Relaxed point defects in HfSr2O4 (Pbca)

Each is one defect in a periodic cell, named by the atoms that it adds and removes. Nearby atoms may have rearranged, and its site needn't be the most stable one. Unless it was free, the lattice is the bulk crystal's, which may come from another functional.

One interstitial Ni atom (Hf16NiO64Sr32, charge +2), loosely relaxed in r2SCAN:
113
Lattice="11.6266 0 0 0 0 12.7475 5.8133 -11.4947 0" pbc="T T T"
Hf 11.626 -5.696 0.007
Hf 5.855 -0.002 0.033
O 13.165 -7.016 0.058
O 4.226 -4.417 0.072
Hf 8.779 -2.863 0.065
O 7.472 -1.318 0.147
O 7.175 -9.911 0.156
O 12.925 -4.104 0.222
O 12.981 -9.934 0.294
O 7.142 -4.148 0.275
O 9.929 -4.56 0.46
Sr 14.675 -11.473 1.917
Sr 8.833 -11.38 1.888
Sr 5.736 -8.616 1.895
Sr 11.513 -8.551 1.894
Sr 3.014 -5.819 1.896
Sr 5.677 -2.795 1.896
O 8.888 -8.5 2.037
O 5.726 -6.005 2.042
Sr 8.376 -6.007 1.971
Sr 12.12 -2.334 1.974
O 17.317 -11.456 2.065
O 14.792 -8.439 2.053
O 11.422 -5.822 2.147
O 3.04 -2.609 2.076
O 5.577 -0.189 2.079
O 9.176 -2.744 2.155
Ni 10.41 -4.199 2.285
O 11.22 -3.524 3.943
O 8.539 -11.164 4.271
O 14.286 -11.235 4.292
O 11.803 -8.773 4.312
O 5.997 -8.702 4.339
O 2.839 -5.609 4.308
O 5.849 -3.17 4.313
O 8.397 -5.667 4.383
Sr 11.7 -11.398 4.479
Sr 5.884 -11.262 4.522
Sr 14.481 -8.651 4.489
Sr 8.658 -8.632 4.515
Sr 5.813 -5.767 4.511
Sr 3.109 -3.007 4.501
Sr 8.71 -3.009 4.534
Sr 11.731 -5.834 4.555
O 1.507 -1.588 5.965
O 10.257 -1.38 5.981
O 4.427 -1.382 6.092
O 4.406 -7.124 6.22
O 10.226 -7.138 6.176
O 7.361 -1.555 6.315
Hf 2.883 -0.033 6.301
Hf 8.719 -0.019 6.343
O 10.094 -10.027 6.407
O 15.912 -10.008 6.354
Hf 11.619 -8.655 6.402
Hf 5.798 -8.617 6.431
O 13.148 -7.285 6.379
Hf 8.696 -5.769 6.437
Hf 14.517 -5.764 6.4
O 12.95 -4.41 6.447
Hf 5.826 -2.892 6.394
Hf 11.592 -2.885 6.355
O 7.321 -7.28 6.522
O 4.268 -4.249 6.496
O 10.048 -4.221 6.502
O 7.16 -10.169 6.611
O 12.994 -10.171 6.659
O 7.173 -4.401 6.705
Sr 8.806 -8.574 8.251
Sr 14.554 -8.567 8.274
Sr 5.697 -5.823 8.279
Sr 11.532 -5.841 8.287
Sr 2.965 -2.831 8.252
Sr 8.752 -2.833 8.284
O 11.583 -2.6 8.325
Sr 5.702 -0.085 8.255
Sr 11.537 -0.002 8.251
O 2.996 -0.289 8.378
O 8.971 -0.268 8.417
O 5.537 -8.492 8.487
O 11.441 -8.432 8.465
O 8.955 -5.976 8.5
O 14.606 -5.908 8.476
O 5.649 -2.615 8.457
O 6.003 -11.323 10.643
O 8.575 -8.85 10.64
O 11.904 -11.378 10.695
O 14.233 -8.799 10.688
O 5.996 -5.448 10.666
O 11.617 -5.37 10.741
O 2.715 -3.052 10.67
Sr 8.672 -11.44 10.813
Sr 14.481 -11.42 10.831
O 8.712 -3.096 10.771
Sr 5.964 -2.892 10.849
Sr 11.749 -2.821 10.807
Sr 11.684 -8.757 10.86
Sr 5.921 -8.665 10.857
Sr 8.721 -5.698 10.865
Sr 14.47 -5.669 10.876
O 4.427 -7.237 12.432
O 10.318 -7.291 12.501
O 4.546 -1.581 12.494
O 7.365 -7.081 12.635
O 10.389 -1.581 12.583
Hf 5.835 -11.432 12.68
O 10.109 -10.164 12.706
O 15.876 -10.141 12.67
Hf 8.748 -8.613 12.682
Hf 14.524 -8.597 12.734
Hf 5.807 -5.722 12.699
Hf 2.944 -2.837 12.703
O 1.643 -1.23 12.723

One interstitial Ni atom (Hf16NiO64Sr32, charge +4), loosely relaxed in r2SCAN:
113
Lattice="11.6266 0 0 0 0 12.7475 5.8133 -11.4947 0" pbc="T T T"
O 15.893 -10.156 0.003
Hf 14.565 -8.601 0.008
O 7.463 -7.009 0.044
Hf 5.849 -5.736 0.019
O 10.029 -4.486 0.046
Hf 8.704 -2.91 0.036
Hf 11.602 -0.017 0.021
O 4.291 -4.376 0.108
O 7.309 -1.396 0.107
O 7.149 -9.977 0.207
O 13.028 -9.957 0.203
O 12.976 -4.213 0.221
O 7.109 -4.157 0.68
Sr 9.148 -6.165 1.842
Sr 5.423 -2.47 1.815
Sr 8.699 -11.431 1.9
Sr 14.574 -11.433 1.899
Sr 5.747 -8.669 1.925
Sr 11.616 -8.68 1.913
Sr 14.447 -5.796 1.896
Sr 11.66 -2.802 1.913
O 5.558 -0.015 2.048
O 8.969 -8.631 2.052
O 14.73 -8.474 2.079
O 11.614 -6.006 2.066
O 2.968 -2.614 2.066
O 11.428 -0.141 2.089
O 6.009 -5.741 2.236
O 8.691 -3.055 2.243
Ni 7.295 -4.351 2.538
O 8.189 -5.269 3.943
O 6.369 -3.423 3.872
O 8.405 -11.324 4.317
O 14.41 -11.294 4.333
O 5.939 -8.823 4.345
O 11.946 -8.797 4.315
O 14.366 -5.582 4.321
O 11.813 -3.007 4.325
Sr 5.833 -11.462 4.515
Sr 11.738 -11.328 4.501
Sr 8.578 -8.788 4.499
Sr 14.506 -8.677 4.505
Sr 11.785 -5.699 4.508
Sr 2.749 -2.93 4.496
Sr 5.746 -5.825 4.624
Sr 8.766 -2.832 4.645
O 10.089 -7.175 5.898
O 4.392 -1.506 5.904
O 4.301 -7.25 6.204
O 7.225 -1.426 6.242
O 10.175 -1.434 6.224
O 10.202 -10.084 6.301
Hf 11.604 -8.58 6.347
O 7.234 -7.136 6.292
O 10.176 -4.362 6.254
O 4.435 -4.331 6.29
Hf 14.518 -11.471 6.418
Hf 5.822 -8.656 6.425
O 13.018 -7.1 6.447
Hf 2.916 -5.74 6.402
Hf 11.624 -2.884 6.401
Hf 2.93 -0.037 6.35
O 16.015 -10.097 6.507
Hf 8.709 -5.756 6.465
Hf 5.819 -2.863 6.509
O 1.453 -1.452 6.473
O 13.116 -4.279 6.628
O 7.311 -10.058 6.669
O 13.092 -10.006 6.661
O 7.308 -4.264 6.677
Sr 14.634 -8.516 8.25
Sr 11.526 -0.108 8.249
Sr 11.587 -11.44 8.272
Sr 8.775 -8.643 8.275
Sr 5.737 -5.836 8.332
Sr 11.604 -5.765 8.263
Sr 2.926 -2.826 8.276
Sr 8.82 -2.801 8.346
O 11.33 -8.418 8.418
O 8.956 -5.984 8.397
O 5.579 -2.628 8.428
O 3.219 -0.228 8.416
O 5.68 -8.353 8.477
O 3.174 -5.859 8.467
O 11.365 -2.808 8.473
O 8.828 -0.28 8.47
O 5.889 -11.407 10.682
O 11.94 -11.326 10.658
O 8.413 -8.783 10.655
O 14.457 -8.753 10.677
O 11.813 -5.565 10.665
O 2.697 -3.064 10.675
Sr 8.621 -11.479 10.83
Sr 11.765 -8.654 10.827
Sr 8.736 -5.785 10.843
O 6.089 -5.425 10.789
O 8.42 -3.166 10.802
Sr 5.858 -2.85 10.843
Sr 14.5 -11.39 10.863
Sr 5.834 -8.762 10.86
Sr 14.475 -5.664 10.861
Sr 11.71 -2.924 10.88
O 10.307 -7.324 12.516
O 4.414 -1.485 12.464
O 10.076 -10.159 12.567
Hf 11.633 -11.442 12.68
Hf 8.716 -8.668 12.678
O 4.55 -7.26 12.69
O 13.239 -7.063 12.678
Hf 11.663 -5.766 12.704
Hf 2.873 -2.862 12.722
O 10.21 -1.591 12.714
O 1.505 -1.357 12.718

One interstitial Ni atom (Hf16NiO64Sr32), loosely relaxed in r2SCAN:
113
Lattice="11.6266 0 0 0 0 12.7475 5.8133 -11.4947 0" pbc="T T T"
Hf 14.501 -8.606 0.022
O 7.284 -7.167 0.012
Hf 5.84 -0.012 0.015
O 7.166 -9.952 0.141
O 1.6 -1.28 0.099
O 12.967 -9.949 0.236
O 7.209 -4.238 0.214
O 12.974 -4.195 0.202
O 7.385 -1.353 0.214
O 13.127 -7.08 0.282
Sr 8.796 -11.421 1.891
Sr 5.728 -8.658 1.893
Sr 11.509 -8.52 1.884
Sr 3.008 -5.729 1.874
Sr 5.731 -2.797 1.869
Sr 8.849 -0.008 1.88
O 17.249 -11.453 2.044
Sr 8.362 -6.121 2.021
Ni 10.156 -4.29 2.043
Sr 11.977 -2.453 2.001
O 8.888 -8.619 2.052
O 14.853 -8.625 2.076
O 5.651 -5.876 2.059
O 11.184 -5.863 2.063
O 3.096 -2.796 2.065
O 9.139 -2.696 2.055
O 5.502 -0.101 2.076
O 6.075 -8.687 4.336
O 11.906 -8.705 4.282
O 14.278 -5.74 4.289
O 6.091 -2.964 4.289
O 2.617 -0.013 4.323
O 8.474 -0.039 4.295
O 8.305 -5.965 4.394
O 12.029 -2.797 4.376
Sr 5.887 -11.388 4.511
Sr 11.718 -11.414 4.462
Sr 8.607 -8.618 4.526
Sr 14.466 -8.585 4.471
Sr 5.829 -5.677 4.505
Sr 11.656 -5.603 4.461
Sr 2.898 -2.795 4.514
Sr 8.686 -2.81 4.452
O 10.056 -4.189 6.121
O 4.499 -1.315 6.146
O 10.057 -9.931 6.187
O 15.869 -9.941 6.202
O 4.488 -7.053 6.187
O 10.316 -7.054 6.184
O 4.25 -4.194 6.213
O 10.312 -1.301 6.198
Hf 11.636 -8.618 6.345
Hf 5.809 -8.613 6.414
Hf 8.714 -5.764 6.396
Hf 14.52 -5.753 6.366
Hf 5.836 -2.874 6.369
Hf 11.641 -2.862 6.399
Hf 2.922 -0.011 6.395
Hf 8.723 -0.002 6.369
O 12.956 -10.194 6.54
O 13.23 -7.333 6.527
O 7.412 -1.578 6.536
O 7.153 -10.182 6.587
O 7.143 -4.445 6.593
O 12.944 -4.45 6.575
O 7.392 -7.334 6.685
O 1.606 -1.563 6.651
Sr 8.845 -8.727 8.258
Sr 14.565 -8.698 8.288
Sr 5.706 -5.798 8.259
Sr 11.574 -5.833 8.287
Sr 3.013 -2.963 8.276
Sr 8.793 -2.942 8.285
Sr 5.777 -0.056 8.276
Sr 11.523 -0.036 8.264
O 9.067 -11.43 8.442
O 14.772 -11.444 8.441
O 11.401 -8.575 8.426
O 3.162 -5.702 8.437
O 5.552 -2.793 8.432
O 5.467 -8.595 8.463
O 9.042 -5.679 8.457
O 11.327 -2.837 8.454
O 6.117 -11.398 10.637
O 8.478 -8.68 10.635
O 11.904 -11.436 10.696
O 14.229 -8.551 10.704
O 11.984 -5.854 10.686
O 6.046 -5.626 10.659
O 2.655 -2.89 10.667
O 8.378 -2.711 10.675
Sr 11.712 -8.633 10.848
Sr 8.613 -5.839 10.829
Sr 5.912 -2.905 10.842
Sr 11.722 -2.901 10.84
Sr 2.876 -0.021 10.83
Sr 5.87 -8.672 10.853
Sr 14.456 -5.822 10.855
Sr 8.634 -0.088 10.858
O 10.107 -4.378 12.173
O 10.226 -7.272 12.521
O 4.406 -7.239 12.547
O 4.49 -1.56 12.53
O 10.301 -1.511 12.497
O 10.071 -10.178 12.61
O 15.882 -10.134 12.553
Hf 5.815 -11.465 12.67
Hf 8.72 -8.656 12.678
Hf 5.803 -5.746 12.709
Hf 11.572 -5.701 12.726
O 4.264 -4.405 12.655
Hf 2.922 -2.865 12.705
Hf 8.785 -2.916 12.73

One interstitial Ni atom (Hf16NiO64Sr32, charge +1, atomic moments summing to 0.9 μB), loosely relaxed in r2SCAN:
113
Lattice="11.6266 0 0 0 0 12.7475 5.8133 -11.4947 0" pbc="T T T"
Hf 11.639 -11.492 0.03
Hf 14.523 -8.619 0.004
Hf 8.721 -2.857 0.002
O 1.573 -1.307 0.001
O 13.166 -7.077 0.142
O 4.259 -4.402 0.081
O 7.177 -9.954 0.171
O 7.387 -1.335 0.16
O 12.983 -9.956 0.31
O 7.175 -4.214 0.306
O 12.98 -4.197 0.287
Sr 8.791 -11.427 1.901
Sr 5.724 -8.67 1.907
Sr 11.491 -8.553 1.893
Sr 3.023 -5.824 1.901
Ni 10.19 -4.327 1.916
Sr 5.671 -2.78 1.895
Sr 8.854 -0.013 1.895
O 8.868 -8.555 2.048
Sr 8.3 -6.097 2.014
Sr 12.025 -2.452 2.01
O 14.826 -8.475 2.072
O 5.687 -6.027 2.062
O 11.274 -5.896 2.097
O 9.131 -2.739 2.097
O 3.051 -2.615 2.082
O 5.527 -0.167 2.085
O 11.471 -0.028 2.059
O 8.448 -11.328 4.328
O 14.313 -11.324 4.289
O 6.057 -8.785 4.336
O 11.856 -8.794 4.286
O 14.339 -5.567 4.309
O 6.015 -3.086 4.298
O 11.962 -3.027 4.342
O 8.37 -5.62 4.351
Sr 5.894 -11.364 4.531
Sr 11.718 -11.411 4.48
Sr 8.639 -8.693 4.525
Sr 14.477 -8.669 4.487
Sr 5.819 -5.684 4.519
Sr 11.727 -5.651 4.514
Sr 2.908 -2.901 4.53
Sr 8.644 -2.943 4.504
O 4.45 -7.092 6.136
O 10.269 -7.083 6.109
O 4.463 -1.339 6.089
O 10.28 -1.34 6.108
O 10.075 -9.952 6.328
O 15.9 -9.971 6.344
O 10.077 -4.21 6.282
Hf 5.811 -8.614 6.415
Hf 11.629 -8.617 6.358
O 13.18 -7.281 6.386
Hf 8.714 -5.748 6.397
Hf 14.53 -5.748 6.394
O 4.271 -4.217 6.383
Hf 5.821 -2.868 6.385
Hf 11.637 -2.871 6.392
O 7.379 -1.546 6.373
Hf 2.915 -0.003 6.398
Hf 8.723 -0.003 6.363
O 7.369 -7.29 6.485
O 1.566 -1.541 6.483
O 12.988 -10.156 6.609
O 7.177 -10.153 6.678
O 7.174 -4.397 6.679
O 12.981 -4.42 6.665
Sr 8.821 -8.578 8.256
Sr 14.574 -8.58 8.271
Sr 5.707 -5.814 8.273
Sr 11.554 -5.827 8.284
Sr 2.995 -2.823 8.276
Sr 8.785 -2.827 8.27
Sr 5.761 -0.059 8.272
Sr 11.523 -0.079 8.257
O 11.427 -8.448 8.435
O 5.594 -2.644 8.442
O 8.934 -0.176 8.437
O 5.536 -8.431 8.468
O 3.129 -5.936 8.456
O 8.996 -5.887 8.465
O 11.365 -2.711 8.462
O 3.209 -0.17 8.453
O 6.04 -11.307 10.641
O 8.521 -8.826 10.638
O 11.9 -11.354 10.703
O 14.234 -8.778 10.696
O 11.891 -5.572 10.701
O 6.008 -5.474 10.675
O 2.695 -3.068 10.689
O 8.465 -2.995 10.708
Sr 14.463 -11.454 10.846
Sr 8.674 -11.448 10.839
Sr 5.895 -8.691 10.845
Sr 11.696 -8.723 10.84
Sr 5.905 -2.894 10.832
Sr 8.639 -5.68 10.859
Sr 14.475 -5.714 10.851
Sr 11.715 -2.939 10.868
O 4.411 -7.241 12.441
O 10.28 -7.294 12.47
O 4.487 -1.554 12.489
O 10.272 -1.508 12.488
Hf 5.819 -11.468 12.674
O 10.087 -10.158 12.689
O 15.891 -10.137 12.67
Hf 8.726 -8.632 12.674
O 7.329 -7.117 12.659
Hf 11.639 -5.753 12.727
Hf 5.79 -5.741 12.708
O 10.064 -4.418 12.652
Hf 2.924 -2.866 12.727

One interstitial Ni atom (Hf16NiO64Sr32, charge +3, atomic moments summing to 0.9 μB), loosely relaxed in r2SCAN:
113
Lattice="11.6266 0 0 0 0 12.7475 5.8133 -11.4947 0" pbc="T T T"
Hf 8.758 -2.865 0.009
Hf 5.854 -0.006 0.025
O 13.16 -7.008 0.122
O 4.23 -4.414 0.092
O 7.181 -9.921 0.151
O 7.474 -1.325 0.183
O 12.989 -9.941 0.273
O 7.144 -4.155 0.282
O 12.906 -4.103 0.268
O 9.933 -4.563 0.415
Sr 8.848 -11.369 1.888
Sr 14.653 -11.391 1.908
Sr 5.738 -8.632 1.902
Sr 11.509 -8.595 1.887
Sr 3.06 -5.839 1.907
Sr 5.675 -2.784 1.898
O 8.888 -8.504 2.029
O 5.725 -6.017 2.044
Sr 8.329 -6.034 1.966
Sr 12.174 -2.285 1.99
O 17.308 -11.442 2.069
O 14.796 -8.484 2.055
O 3.046 -2.587 2.083
O 5.586 -0.149 2.077
O 11.31 -5.776 2.168
Ni 10.392 -4.218 2.239
O 9.184 -2.887 2.17
O 11.172 -3.576 3.84
O 8.532 -11.175 4.269
O 14.295 -11.247 4.29
O 11.806 -8.757 4.307
O 6.009 -8.7 4.339
O 14.436 -5.606 4.306
O 5.869 -3.157 4.308
O 8.43 -5.649 4.368
Sr 11.704 -11.404 4.484
Sr 5.881 -11.255 4.531
Sr 14.479 -8.652 4.497
Sr 8.664 -8.641 4.515
Sr 5.83 -5.764 4.521
Sr 3.114 -3.002 4.509
Sr 11.729 -5.838 4.595
Sr 8.703 -3.007 4.584
O 1.504 -1.589 5.972
O 10.26 -1.395 5.983
O 4.425 -1.387 6.095
O 4.4 -7.128 6.21
O 10.225 -7.144 6.181
O 15.926 -10.012 6.35
O 7.358 -1.543 6.328
Hf 2.883 -0.033 6.302
Hf 8.726 -0.015 6.344
O 10.102 -10.035 6.391
Hf 11.621 -8.662 6.399
Hf 5.802 -8.61 6.424
O 13.138 -7.273 6.391
Hf 8.707 -5.769 6.434
Hf 14.52 -5.761 6.399
Hf 5.827 -2.888 6.389
O 7.316 -7.259 6.507
O 12.952 -4.396 6.463
O 4.281 -4.255 6.475
O 10.076 -4.22 6.494
Hf 11.604 -2.864 6.451
O 7.174 -10.156 6.61
O 13.008 -10.162 6.646
O 7.195 -4.386 6.685
Sr 8.802 -8.582 8.238
Sr 5.704 -0.082 8.246
Sr 17.345 -11.453 8.263
Sr 14.56 -8.559 8.266
Sr 11.54 -5.868 8.283
Sr 5.704 -5.819 8.267
Sr 2.997 -2.831 8.26
Sr 8.729 -2.826 8.286
O 11.588 -2.565 8.382
O 3.001 -0.287 8.38
O 8.971 -0.261 8.417
O 5.547 -8.495 8.485
O 11.436 -8.447 8.462
O 8.955 -5.97 8.492
O 2.996 -5.904 8.47
O 5.652 -2.626 8.454
O 8.571 -8.841 10.633
O 11.914 -11.399 10.693
O 5.983 -11.347 10.652
O 14.219 -8.767 10.688
O 5.983 -5.453 10.665
O 11.655 -5.378 10.729
O 2.727 -3.063 10.684
Sr 8.667 -11.434 10.812
Sr 14.48 -11.389 10.818
Sr 11.668 -8.785 10.844
Sr 8.692 -5.715 10.846
O 8.686 -3.094 10.762
Sr 5.918 -2.897 10.84
Sr 11.769 -2.799 10.833
Sr 5.915 -8.665 10.858
Sr 2.881 -5.674 10.861
O 4.416 -7.227 12.439
O 10.321 -7.29 12.491
O 4.539 -1.578 12.508
O 7.357 -7.089 12.627
O 10.378 -1.593 12.638
Hf 5.827 -11.425 12.685
O 10.117 -10.16 12.692
O 15.877 -10.13 12.655
Hf 8.747 -8.618 12.673
Hf 14.521 -8.59 12.729
Hf 5.803 -5.723 12.696
Hf 11.632 -5.706 12.696
Hf 2.944 -2.843 12.714
O 1.633 -1.238 12.716
